Relaxed structures: amorphous Si53Mg25La22 oxynitride with 27% N

A learned potential made each cell by melting and quenching, and DFT then relaxed it at 0 K.

A cell of the glass, with its volume free (La9Mg10N15O43Si21), relaxed in r2SCAN+rVV10:
98
Lattice="10.7738 0 0 0 10.7738 0 0 0 10.7738" pbc="T T T"
O 2.499 2.752 0.013
N 1.504 10.255 0.212
O 9.767 1.144 0.335
Mg 5.706 1.241 0.252
N 1.998 5.849 0.867
Si 6.075 6.194 0.899
O 7.353 0.067 1
Si 8.301 1.436 0.957
N 7.328 7.253 1.104
Si 3.047 7.209 1.156
Si 0.443 5.228 1.318
O 6.307 4.629 1.405
La 0.954 1.576 1.625
La 3.841 4.094 1.606
O 4.529 6.452 1.562
O 9.333 8.778 1.588
Mg 0.464 8.817 1.808
O 10.183 6.382 1.905
Si 8.736 7.282 2.002
O 5.494 1.889 2.13
O 0.54 3.836 2.103
O 3.779 10.539 2.238
N 2.271 8.11 2.377
O 8.335 1.997 2.473
Mg 7.022 3.44 2.835
Si 4.466 1.042 3.026
O 3.224 2.14 3.115
Si 2.963 9.417 3.146
O 10.284 0.298 3.348
La 7.969 10.133 3.376
O 8.543 4.416 3.714
O 2.825 4.61 3.711
N 8.338 7.159 3.67
O 0.066 8.594 3.943
O 1.903 10.4 3.977
O 3.924 8.731 4.235
Si 2.593 3.152 4.349
O 5.485 6.293 4.253
O 5.075 0.363 4.373
Si 0.3 10.106 4.445
O 1.145 2.465 4.491
O 6.007 3.612 4.547
La 1.584 6.741 4.527
Si 8.858 5.734 4.619
Si 6.829 7.288 4.551
La 9.599 2.562 4.74
N 6.46 8.862 4.936
O 7.901 0.725 5.165
Si 4.957 9.617 5.181
Si 6.006 5.066 5.251
N 10.333 5.528 5.4
O 3.427 2.715 5.643
N 7.443 5.973 5.634
N 10.692 10.597 6.014
Mg 5.221 2.758 6.272
O 1.984 5.166 6.278
O 1.686 8.119 6.572
N 4.084 9.836 6.605
Si 7.601 1.1 6.734
La 1.855 1.273 6.713
Si 0.435 4.847 6.724
O 5.266 4.805 6.681
O 8.206 2.634 6.764
O 0.185 3.231 6.935
O 9.169 8.387 6.973
O 6.032 1.219 7.135
Si 9.638 9.938 7.198
Mg 3.567 5.456 7.335
Si 3.014 8.716 7.338
O 3.835 7.351 7.816
Mg 0.074 7.654 7.776
N 8.497 0.211 7.88
La 7.398 6.676 7.937
Mg 4.69 0.226 8.181
N 0.24 5.651 8.234
O 3.568 1.886 8.273
O 10.552 9.518 8.687
N 2.464 9.756 8.65
O 0.711 1.151 8.806
La 9.444 2.466 8.788
O 3.181 4.418 8.917
N 8.335 4.706 9.033
O 6.526 8.526 8.959
Si 1.012 10.424 9.336
Si 9.704 5.576 9.384
Mg 4.894 7.618 9.438
Si 3.528 2.929 9.499
O 9.383 7.17 9.56
Mg 1.641 5.199 9.695
O 5.77 5.951 10.053
La 8.261 9.252 10.138
O 4.994 2.975 10.225
Mg 6.698 4.068 10.151
O 4.435 10.755 10.194
Si 3.107 9.761 10.334
O 7.501 2.315 10.623
O 10.578 4.816 10.608
N 3.535 8.206 10.704

A cell of the glass, with its volume free (La9Mg11N17O43Si22), relaxed in r2SCAN+rVV10:
102
Lattice="10.9348 0 0 0 10.9348 0 0 0 10.9348" pbc="T T T"
O 0.169 0.688 0.03
O 4.691 1.549 0.059
O 2.047 5.684 0.285
Si 1.901 7.33 0.287
La 4.116 9.665 0.273
Si 6.259 1.176 0.626
N 6.377 8.01 0.601
La 4.65 5.827 0.891
N 2.459 0.093 1.15
Mg 7.921 3.895 1.151
O 8.661 9.633 1.373
N 6.054 10.629 1.5
N 6.653 2.44 1.631
N 2.878 7.876 1.558
Si 7.067 9.239 1.622
Mg 3.174 1.888 1.727
Mg 10.098 8.049 1.67
Mg 0.666 0.188 2.038
O 4.141 3.649 2.078
O 9.624 3.989 2.104
N 1.316 3.016 2.171
O 6.43 4.954 2.195
Si 5.721 3.49 2.495
O 10.512 6.393 2.698
O 10.253 1.313 2.903
Si 10.745 2.857 2.884
O 10.864 9.426 2.933
Si 3.291 7.73 3.158
O 7.125 8.907 3.261
Si 9.734 5.16 3.366
Mg 5.22 10.488 3.406
O 3.824 0.962 3.491
O 3.865 6.23 3.5
O 4.443 8.746 3.614
La 2.608 4.079 3.956
La 8.703 10.851 4.023
O 8.073 2.143 4.083
O 5.595 3.177 4.12
O 8.455 5.701 4.182
O 1.941 7.992 4.18
Si 0.865 9.251 4.225
N 10.559 3.862 4.331
O 1.639 10.663 4.331
La 6.317 7.112 4.638
Si 6.631 2.058 4.708
O 6.26 0.468 4.772
Si 2.895 0.73 4.779
O 2.256 2.143 5.249
O 10.853 8.884 5.515
O 9.829 1.532 5.863
Si 10.043 3.183 5.859
Mg 1.612 7.051 5.866
Mg 9.173 6.021 6.004
O 2.363 5.239 6.05
O 3.559 0.138 6.151
O 8.172 7.635 6.191
O 6.641 2.381 6.327
O 5.57 8.47 6.418
O 0.08 6.026 6.574
N 8.882 4.103 6.674
O 0.466 3.364 6.818
O 6.355 5.06 6.769
Si 7.278 3.764 6.923
N 8.352 10.314 6.946
Si 1.111 4.86 7.059
Si 9.589 0.576 7.235
Si 0.186 9.128 7.195
La 5.682 0.224 7.277
O 1.622 8.361 7.283
Si 8.338 8.658 7.445
N 0.162 10.756 7.526
La 1.994 1.517 7.636
Si 5.507 8.098 7.991
N 9.928 8.343 8.236
O 4.315 1.892 8.384
O 4.764 6.719 8.379
N 9.313 1.575 8.537
O 7.173 3.415 8.581
O 1.655 4.754 8.552
Mg 2.793 9.01 8.573
Mg 5.748 5.024 8.688
N 7.12 8.242 8.654
O 4.698 9.387 8.663
Mg 8.657 4.843 9.081
Mg 3.132 5.769 9.183
O 2.3 10.638 9.415
Si 8.126 2.253 9.462
O 10.248 5.78 9.487
Si 10.256 7.372 9.706
Si 3.983 2.622 9.846
O 2.918 7.649 9.947
N 4.386 4.266 9.966
O 7.117 5.838 9.951
N 2.283 2.26 10.142
La 9.375 10.453 10.082
N 7.283 1.001 10.205
Si 7.283 7.455 10.215
O 8.848 3.406 10.431
O 8.867 7.708 10.579
Si 1.804 0.664 10.653
La 0.616 3.905 10.81
N 0.383 7.993 10.874

A cell of the glass, with its volume free (La9Mg9N15O42Si21), relaxed in r2SCAN+rVV10:
96
Lattice="10.7612 0 0 0 10.7612 0 0 0 10.7612" pbc="T T T"
Si 10.699 0.228 0.225
O 9.618 1.441 0.291
O 2.572 3.211 0.304
Si 8.453 9.173 0.288
N 2.3 8.123 0.402
N 10.065 9.477 0.779
O 0.292 3.982 0.95
O 4.507 2.044 0.984
O 7.203 2.469 1.055
O 8.868 5.747 1.055
O 1.157 0.718 1.278
Mg 5.979 7.428 1.508
O 3.581 6.21 1.586
N 7.561 8.8 1.692
N 4.57 8.867 1.72
Si 3.219 7.817 1.811
Mg 2.623 2.098 1.998
Si 5.901 2.147 1.985
Mg 1.875 5.05 1.967
La 9.314 3.025 2.166
N 6.015 0.436 2.475
O 3.228 0.284 2.621
O 0.654 6.433 2.636
Si 7.393 10.152 2.724
O 6.509 6.148 2.838
Si 4.63 10.226 2.777
O 8.736 0.489 2.931
O 2.102 3.645 3.146
N 5.64 3.316 3.165
La 8.904 7.12 3.25
La 0.705 10.363 3.295
N 2.591 8.145 3.42
Si 5.829 4.914 3.614
O 0.439 1.88 3.92
O 9.028 4.752 4.031
Si 1.225 7.201 3.968
O 4.379 5.415 4.327
O 0.036 8.264 4.335
N 7.581 9.613 4.342
O 4.685 9.667 4.344
Si 1.562 2.948 4.496
Si 8.513 0.242 4.636
Si 3.441 8.748 4.811
O 2.941 2.285 5.056
O 6.68 4.767 5.086
O 8.002 1.627 5.26
N 1.835 6.406 5.306
O 9.974 10.7 5.302
Si 8.247 5.213 5.394
Si 3.462 6.042 5.521
O 2.387 9.685 5.599
O 0.755 3.712 5.683
N 8.429 6.825 5.749
La 5.019 3.216 5.92
O 4.126 7.617 5.888
Mg 7.363 8.487 5.917
Mg 2.827 0.748 6.159
La 9.907 2.13 6.517
O 8.771 4.338 6.73
O 3.527 5.005 6.756
O 4.49 1.226 6.946
La 0.371 9.429 7.041
N 1.15 1.012 7.152
La 1.065 5.307 7.38
O 8.824 9.362 7.454
O 6.669 0.178 7.671
Mg 8.813 7.231 7.791
O 6.711 8.321 7.848
Mg 4.804 8.132 7.902
N 6.335 4.547 7.975
Si 5.181 0.572 8.235
Si 7.925 4.138 8.168
O 0.019 7.325 8.161
Si 7.508 9.716 8.368
O 8.382 2.677 8.62
O 4.39 9.939 8.651
Si 1.397 1.357 8.751
O 4.529 6.571 8.988
O 0.711 2.862 9.124
O 8.657 5.383 9.088
Si 5.494 5.264 9.199
O 2.989 1.644 9.284
O 5.373 1.69 9.443
N 0.846 10.727 9.56
N 1.527 5.376 9.764
O 4.494 4.181 9.924
N 7.728 10.201 9.94
O 8.473 7.664 10.122
Mg 7.825 1.52 10.155
Si 4.06 2.611 10.22
Si 1.197 3.856 10.372
Mg 3.216 6.225 10.369
O 6.461 5.905 10.495
Si 8.085 6.083 10.483
La 0.23 7.247 10.619
La 3.106 10.251 10.758

A cell of the glass, with its volume free (La9Mg11N17O45Si23), relaxed in r2SCAN+rVV10:
105
Lattice="11.0934 0 0 0 11.0934 0 0 0 11.0934" pbc="T T T"
O 8.239 9.662 0.114
N 8.223 2.774 0.447
O 7.169 5.136 0.6
O 1.648 5.094 0.922
Mg 0.995 9.89 0.89
Mg 1.984 7.122 0.973
O 10.184 0.852 1.067
Si 10.159 6.475 1.335
O 2.384 1.201 1.432
Si 8.176 4.129 1.43
Mg 5.233 4.486 1.426
O 9.004 7.624 1.418
O 2.508 8.903 1.688
Si 8.245 9.145 1.691
O 9.495 5.069 1.921
N 6.665 8.536 1.907
La 4.514 9.867 1.889
N 3.546 3.571 2.237
O 0.225 7.022 2.301
Si 2.255 4.644 2.366
Si 10.125 0.189 2.562
O 0.385 10.397 2.593
Si 3.234 1.959 2.686
O 5.495 5.966 2.715
O 4.627 1.05 2.842
N 8.851 10.185 2.837
O 7.5 3.79 2.901
O 2.802 6.228 2.861
Si 6.237 7.494 3.147
O 1.176 4.365 3.56
O 10.136 1.275 3.778
Si 4.213 6.367 3.759
N 4.718 8.005 3.795
La 1.403 8.758 3.842
N 2.336 1.727 4.125
O 7.432 7.122 4.149
Si 7.41 3.198 4.44
Mg 5.523 1.399 4.53
O 7.437 1.574 4.507
La 9.312 6.114 4.52
O 3.039 10.137 4.72
O 5.809 3.424 4.884
Mg 1.868 5.652 5.009
La 0.325 2.698 5.053
N 3.896 5.398 5.074
Si 2.888 0.594 5.222
La 8.748 10.768 5.257
N 8.435 4.006 5.48
Mg 4.609 9.118 5.484
O 0.155 10.104 5.62
O 6.447 9.935 5.737
O 0.131 5.252 5.818
O 1.695 7.484 5.799
O 4.356 0.8 5.886
Si 4.944 4.423 5.951
O 9.498 8.16 6.201
O 1.868 0.784 6.566
O 4.503 7.614 6.73
N 6.221 5.32 6.832
Mg 0.262 8.382 6.835
O 10.392 1.15 6.911
O 4.155 3.454 6.95
Si 0.452 11.072 6.914
Si 7.837 4.603 6.993
N 8.991 5.872 7.252
Si 6.752 9.705 7.33
Si 10.691 5.399 7.374
Si 5.745 6.882 7.437
Si 8.72 7.563 7.532
Mg 2.691 7.072 7.557
N 7.056 7.982 7.575
O 8.196 10.377 7.692
O 10.914 3.877 7.893
La 4.192 1.565 8.125
N 0.457 10.027 8.241
O 5.614 10.379 8.248
O 7.997 3.608 8.273
N 0.426 6.599 8.276
Mg 9.653 2.392 8.393
O 2.995 5.378 8.783
N 2.984 8.747 8.901
N 5.23 6.83 9.107
N 9.287 8.001 9.093
Mg 9.527 10.097 9.199
O 6.005 2.026 9.287
Si 1.568 9.483 9.429
Si 10.775 7.352 9.647
O 9.01 0.867 9.762
Si 4.192 5.653 9.816
Si 4.221 8.137 9.834
O 2.586 2.171 9.926
La 1.225 4.129 9.909
Mg 6.875 3.584 9.974
La 6.604 0.165 10.224
O 10.635 2.677 10.264
O 4.93 4.444 10.547
N 0.669 8.454 10.51
O 1.846 10.803 10.474
La 7.257 7.433 10.602
O 5.285 8.981 10.707
O 10.425 6.175 10.83
O 3.632 6.872 10.901
O 4.331 0.415 10.988
Si 2.823 0.972 10.973
Si 9.507 1.813 11.027

A cell of the glass, with its volume free (La9Mg10N15O43Si21), relaxed in r2SCAN+rVV10:
98
Lattice="10.9155 0 0 0 10.9155 0 0 0 10.9155" pbc="T T T"
O 2.29 5.028 0.001
Si 0.731 4.897 0.335
Mg 10.856 9.652 0.308
N 6.016 6.32 0.38
O 1.73 8.937 0.49
O 5.26 9.076 0.832
O 0.436 3.359 0.918
O 6.388 2.625 1.142
La 8.441 6.217 1.158
Si 5.231 7.508 1.275
O 9.524 1.518 1.364
La 4.769 4.44 1.364
O 0.173 6.029 1.358
Mg 4.59 10.902 1.364
O 3.186 1.483 1.469
Mg 8.215 10.746 1.715
O 3.815 6.891 1.843
O 9.724 8.759 1.797
Si 10.316 2.818 2.042
O 6.386 0.285 2.251
O 9.233 4.036 2.295
La 1.735 7.458 2.541
Si 6.344 1.906 2.624
O 6.1 7.564 2.771
Si 3.305 2.166 2.938
O 2.828 3.713 2.879
N 6.921 4.933 2.968
O 3.872 10.101 3.064
Si 9.166 8.595 3.34
O 0.086 2.599 3.447
N 4.913 2.244 3.471
Si 8.084 3.833 3.51
O 8.355 9.993 3.597
N 7.651 2.228 3.691
N 8.412 7.127 3.719
Si 6.803 6.405 3.799
O 2.404 1.233 4.008
Mg 1.362 4.112 3.988
La 5.913 9.612 4.082
O 10.477 8.49 4.347
Si 3.027 10.663 4.33
N 1.255 6.086 4.394
O 1.774 9.595 4.362
Mg 8.486 0.719 5.043
O 8.74 4.336 5.016
Mg 0.282 1.75 5.196
N 5.86 6.109 5.16
Si 0.437 9.521 5.325
O 10.527 10.874 5.277
La 10.196 6.324 5.404
La 5.47 3.56 5.546
O 1.374 3.204 5.737
N 3.925 10.56 5.736
Mg 2.573 6.27 5.93
N 6.738 0.024 5.974
O 9.463 2.077 6.095
O 6.63 8.264 6.378
Si 8.736 3.432 6.491
Si 5.551 6.993 6.541
O 3.54 4.502 6.556
O 3.959 7.496 6.628
Si 5.137 0.357 6.725
N 0.899 8.786 6.755
Si 2.083 3.829 7.028
O 7.243 3.265 7.055
Mg 3.253 9.283 7.242
Si 6.824 9.704 7.166
O 4.903 1.857 7.253
N 1.389 5.356 7.458
N 9.577 4.33 7.691
O 10.199 6.901 7.911
O 5.796 6.233 7.956
O 8.206 9.648 8.007
N 5.393 10.07 7.978
Si 10.851 5.379 8.246
Si 0.266 8.205 8.176
O 2.164 2.894 8.319
La 3.602 5.61 9.047
O 1.461 7.606 9.124
O 2.646 10 9.097
O 10.348 9.096 9.297
Si 9.222 3.994 9.371
La 6.196 2.232 9.528
Mg 6.91 6.367 9.49
Si 8.693 9.31 9.523
O 9.168 2.378 9.745
Mg 4.934 9.632 9.847
N 10.607 4.904 9.873
O 3.847 7.885 9.874
O 4.619 3.692 9.982
O 7.88 4.658 9.957
O 8.074 7.917 10.044
Si 2.427 8.641 9.977
La 2.576 1.505 10.056
O 4.759 0.608 10.387
O 0.307 0.629 10.518
Si 9.69 1.095 10.634
N 8.673 10.639 10.604

A cell of the glass, with its volume free (La9Mg11N17O43Si22), relaxed in r2SCAN+rVV10:
102
Lattice="10.9075 0 0 0 10.9075 0 0 0 10.9075" pbc="T T T"
N 4.124 5.52 0.045
La 6 2.272 0.313
N 8.062 5.274 0.287
O 4.146 8.527 0.294
O 2.799 10.701 0.341
Mg 2.457 1.808 0.494
Mg 9.86 1.618 0.689
O 1.581 3.639 0.702
Si 4.329 10.07 0.774
La 2.126 7.364 0.886
Mg 9.51 9.403 0.94
Si 0.198 4.44 1.027
Si 7.526 6.666 1.013
O 0.579 9.297 1.054
O 10.047 3.338 1.631
Si 4.69 5.733 1.617
O 4.057 1.918 1.663
O 9.038 0.203 1.768
O 8.83 7.452 1.857
N 0.278 5.832 2.041
N 6.196 6.54 2.023
O 5.208 4.125 2.188
N 4.551 10.094 2.435
N 3.438 6.326 2.615
Si 4.253 2.9 2.907
Si 9.821 6.462 2.883
Mg 6.867 4.87 2.954
O 8.846 5.064 3.105
Si 8.939 0.69 3.319
O 8.481 2.316 3.276
O 2.845 3.459 3.437
Mg 1.585 4.962 3.392
Si 9.563 3.575 3.509
La 6.267 8.822 3.516
O 2.222 0.231 3.843
Si 3.59 10.257 3.824
O 0.21 3.53 3.904
O 2.722 8.698 3.928
O 10.39 0.605 4.018
O 7.72 10.808 4.033
Mg 1.3 1.909 4.135
Si 3.29 7.132 4.125
O 5.159 2.512 4.181
N 9.991 7.292 4.317
O 6.476 5.135 4.772
N 2.121 6.182 4.901
O 4.704 7.204 4.919
La 0.545 9.51 4.977
N 4.689 10.419 5.114
O 9.001 3.79 5.212
La 6.409 1.081 5.631
La 3.801 4.334 5.599
O 7.024 8.506 5.64
Si 7.69 4.609 5.692
O 2.119 2.547 5.794
Si 9.645 6.912 5.947
Mg 6.173 6.819 6.155
O 8.199 6.049 6.306
Si 1.516 6.403 6.477
O 0.663 0.42 6.592
O 6.866 3.576 6.652
N 9.507 8.478 6.747
N 10.793 5.935 6.793
Si 7.89 9.004 6.917
Si 1.588 1.692 7.033
N 1.582 8.056 6.984
Mg 4.024 10.252 6.986
Mg 10.287 3.875 7.138
O 7.832 10.626 7.213
O 2.482 5.355 7.309
O 8.934 2.267 7.647
N 4.356 3.2 7.621
O 5.559 5.579 7.637
O 2.875 0.918 7.763
Si 5.825 3.982 7.907
O 5.327 0.624 8.052
O 0.809 2.679 8.07
Mg 10.734 7.797 8.228
N 7.029 8.358 8.287
O 3.824 8.915 8.321
La 9.998 0.304 8.427
Si 4.169 1.734 8.412
Si 2.271 8.436 8.491
O 9.021 4.428 8.765
Si 8.236 2.949 8.943
Mg 6.672 10.45 9.078
N 6.6 3.281 9.207
N 1.131 9.425 9.302
La 2.548 4.483 9.41
O 2.373 7.039 9.427
O 9.309 7.038 9.462
La 5.04 7.209 9.488
Si 8.144 8.293 9.561
O 3.807 2.159 9.946
N 8.825 9.752 9.938
Si 9.208 5.461 10.025
O 8.596 1.977 10.206
O 10.775 5.077 10.427
O 0.566 0.836 10.78
O 7.153 7.831 10.821
Si 1.249 10.238 10.78
O 5.547 10.822 10.831
